Relaxed structures: R-3m Sb(0001) on Fm-3m NaCl(100)

7 cells of Sb(0001) on 8 of NaCl(100), with [10-10] along [011]; the film is strained by +4.7% and +3.6% in the plane and −5.8% along its normal. The learned potential PET-MAD placed the film on the substrate, for up to three pairs of terminations. DFT then relaxed up to 6 Å on each side of the interface, with the rest of the substrate held and the rest of the film rigid, and the same atoms of each slab alone.

The interface (Cl56Na56Sb56), relaxed in r2SCAN+rVV10:
168
Lattice="-7.8509 0 0 -3.9255 -15.7018 0 0 0 46.08" pbc="T T F"
Cl -9.811 -13.742 6.908
Cl -5.885 -13.742 6.908
Cl -9.811 -9.816 6.908
Cl -5.885 -9.816 6.908
Cl -5.885 -5.891 6.908
Cl -1.96 -5.891 6.908
Cl -5.885 -1.965 6.908
Cl -1.96 -1.965 6.908
Na -7.848 -11.777 7.014
Na -3.922 -11.777 7.014
Na -7.848 -7.852 7.014
Na -3.922 -7.852 7.014
Na -7.848 -3.926 7.014
Na -3.922 -3.926 7.014
Na -7.848 -0.001 7.014
Na -3.922 -0.001 7.014
Na -9.803 -13.734 9.722
Na -5.877 -13.734 9.722
Na -9.803 -9.809 9.722
Na -5.877 -9.809 9.722
Na -5.877 -5.883 9.722
Na -1.952 -5.883 9.722
Na -5.877 -1.958 9.722
Na -1.952 -1.958 9.722
Cl -7.848 -11.777 9.753
Cl -3.923 -11.777 9.753
Cl -7.848 -7.851 9.753
Cl -3.923 -7.851 9.753
Cl -7.848 -3.926 9.753
Cl -3.923 -3.926 9.753
Cl -7.848 -0.001 9.753
Cl -3.923 -0.001 9.753
Cl -9.814 -13.739 12.52
Cl -5.888 -13.739 12.52
Na -7.851 -11.776 12.52
Na -3.926 -11.776 12.52
Cl -9.814 -9.814 12.52
Cl -5.888 -9.814 12.52
Na -7.851 -7.851 12.52
Na -3.926 -7.851 12.52
Cl -5.888 -5.888 12.52
Cl -1.963 -5.888 12.52
Na -7.851 -3.925 12.52
Na -3.925 -3.925 12.52
Cl -5.888 -1.963 12.52
Cl -1.963 -1.963 12.52
Na -3.926 0 12.52
Na 0 0 12.52
Na -9.814 -13.739 15.296
Na -5.888 -13.739 15.296
Cl -7.851 -11.776 15.296
Cl -3.926 -11.776 15.296
Na -9.814 -9.814 15.296
Na -5.888 -9.814 15.296
Cl -7.851 -7.851 15.296
Cl -3.926 -7.851 15.296
Na -5.888 -5.888 15.296
Na -1.963 -5.888 15.296
Cl -7.851 -3.925 15.296
Cl -3.925 -3.925 15.296
Na -5.888 -1.963 15.296
Na -1.963 -1.963 15.296
Cl -3.925 0 15.296
Cl 0 0 15.296
Cl -9.814 -13.739 18.072
Cl -5.888 -13.739 18.072
Na -7.851 -11.776 18.072
Na -3.926 -11.776 18.072
Cl -9.814 -9.814 18.072
Cl -5.888 -9.814 18.072
Na -7.851 -7.851 18.072
Na -3.926 -7.851 18.072
Cl -5.888 -5.888 18.072
Cl -1.963 -5.888 18.072
Na -7.851 -3.925 18.072
Na -3.925 -3.925 18.072
Cl -5.888 -1.963 18.072
Cl -1.963 -1.963 18.072
Na -3.926 0 18.072
Na 0 0 18.072
Cl -7.853 -15.7 20.837
Cl -3.925 -15.7 20.847
Cl -7.854 -11.774 20.832
Cl -3.925 -11.774 20.846
Cl -7.854 -7.848 20.836
Cl -3.925 -7.849 20.847
Cl -7.852 -3.923 20.845
Cl -3.926 -3.923 20.845
Na -9.814 -13.738 20.871
Na -5.889 -13.737 20.867
Na -9.815 -9.811 20.872
Na -5.89 -9.811 20.867
Na -5.889 -5.887 20.872
Na -1.964 -5.885 20.874
Na -5.889 -1.962 20.873
Na -1.963 -1.961 20.872
Na -7.851 -15.697 23.579
Na -3.925 -15.694 23.6
Na -7.851 -11.773 23.571
Na -3.926 -11.773 23.596
Na -3.925 -7.852 23.601
Na -7.85 -7.849 23.579
Na -7.851 -3.92 23.596
Na -3.925 -3.924 23.596
Cl -9.804 -13.734 23.671
Cl -5.899 -13.732 23.653
Cl -9.804 -9.812 23.672
Cl -5.898 -9.814 23.653
Cl -5.892 -5.889 23.664
Cl -1.958 -5.885 23.672
Cl -5.884 -1.959 23.672
Cl -1.966 -1.954 23.665
Sb -3.943 -14.024 26.918
Sb -7.843 -11.773 26.928
Sb -3.94 -9.523 26.919
Sb -7.849 -7.294 26.927
Sb -3.934 -5.028 26.923
Sb -7.859 -2.813 26.923
Sb -3.923 -0.549 26.926
Sb -6.551 -14.015 28.381
Sb -10.467 -11.774 28.357
Sb -6.55 -9.531 28.379
Sb -2.618 -7.281 28.363
Sb -6.548 -5.047 28.374
Sb -2.621 -2.795 28.374
Sb -6.543 -0.561 28.363
Sb -9.175 -14.021 30.573
Sb -5.251 -11.778 30.574
Sb -9.174 -9.535 30.572
Sb -5.25 -7.291 30.574
Sb -1.324 -5.049 30.574
Sb -5.25 -2.805 30.573
Sb -1.325 -0.563 30.574
Sb -3.946 -14.024 32.011
Sb -7.872 -11.78 32.011
Sb -3.946 -9.537 32.011
Sb -7.872 -7.294 32.011
Sb -3.946 -5.051 32.011
Sb -7.872 -2.808 32.011
Sb -3.946 -0.565 32.011
Sb -6.564 -14.017 34.128
Sb -10.489 -11.774 34.128
Sb -6.564 -9.531 34.128
Sb -2.638 -7.288 34.128
Sb -6.564 -5.045 34.128
Sb -2.638 -2.801 34.128
Sb -6.564 -0.558 34.128
Sb -9.175 -14.02 35.543
Sb -5.249 -11.777 35.543
Sb -9.175 -9.534 35.543
Sb -5.249 -7.29 35.543
Sb -1.324 -5.047 35.543
Sb -5.249 -2.804 35.543
Sb -1.323 -0.561 35.543
Sb -3.928 -14.008 37.779
Sb -7.854 -11.765 37.779
Sb -3.928 -9.522 37.779
Sb -7.854 -7.279 37.779
Sb -3.928 -5.036 37.779
Sb -7.854 -2.793 37.779
Sb -3.928 -0.55 37.779
Sb -6.542 -14.012 39.196
Sb -10.468 -11.769 39.196
Sb -6.542 -9.526 39.196
Sb -2.617 -7.283 39.196
Sb -6.542 -5.04 39.196
Sb -2.617 -2.796 39.196
Sb -6.542 -0.553 39.196

The strained slab of R-3m Sb(0001) alone (Sb56), relaxed in r2SCAN+rVV10:
56
Lattice="-7.8509 0 0 -3.9255 -15.7018 0 0 0 25.6" pbc="T T F"
Sb -3.927 -14.011 6.643
Sb -7.852 -11.768 6.644
Sb -3.927 -9.525 6.645
Sb -7.853 -7.282 6.647
Sb -3.927 -5.038 6.644
Sb -7.852 -2.795 6.645
Sb -3.927 -0.552 6.644
Sb -6.552 -14.011 8.104
Sb -10.477 -11.769 8.104
Sb -6.552 -9.526 8.105
Sb -2.627 -7.281 8.104
Sb -6.551 -5.038 8.104
Sb -2.626 -2.794 8.104
Sb -6.552 -0.551 8.104
Sb -9.156 -14.017 10.313
Sb -5.23 -11.774 10.313
Sb -9.156 -9.53 10.312
Sb -5.231 -7.287 10.313
Sb -1.305 -5.044 10.312
Sb -5.231 -2.801 10.312
Sb -1.305 -0.558 10.312
Sb -3.928 -14.018 11.75
Sb -7.853 -11.775 11.75
Sb -3.928 -9.532 11.75
Sb -7.853 -7.289 11.75
Sb -3.928 -5.046 11.75
Sb -7.853 -2.803 11.75
Sb -3.928 -0.559 11.75
Sb -6.545 -14.012 13.866
Sb -10.47 -11.769 13.866
Sb -6.545 -9.525 13.866
Sb -2.619 -7.282 13.866
Sb -6.545 -5.039 13.866
Sb -2.619 -2.796 13.866
Sb -6.545 -0.553 13.866
Sb -9.156 -14.014 15.281
Sb -5.23 -11.771 15.281
Sb -9.156 -9.528 15.281
Sb -5.23 -7.285 15.281
Sb -1.305 -5.042 15.281
Sb -5.23 -2.799 15.281
Sb -1.305 -0.556 15.281
Sb -3.91 -14.003 17.517
Sb -7.835 -11.76 17.517
Sb -3.91 -9.517 17.517
Sb -7.835 -7.274 17.517
Sb -3.91 -5.03 17.517
Sb -7.835 -2.787 17.517
Sb -3.91 -0.544 17.517
Sb -6.524 -14.007 18.935
Sb -10.449 -11.764 18.935
Sb -6.524 -9.521 18.935
Sb -2.598 -7.277 18.935
Sb -6.524 -5.034 18.935
Sb -2.598 -2.791 18.935
Sb -6.524 -0.548 18.935
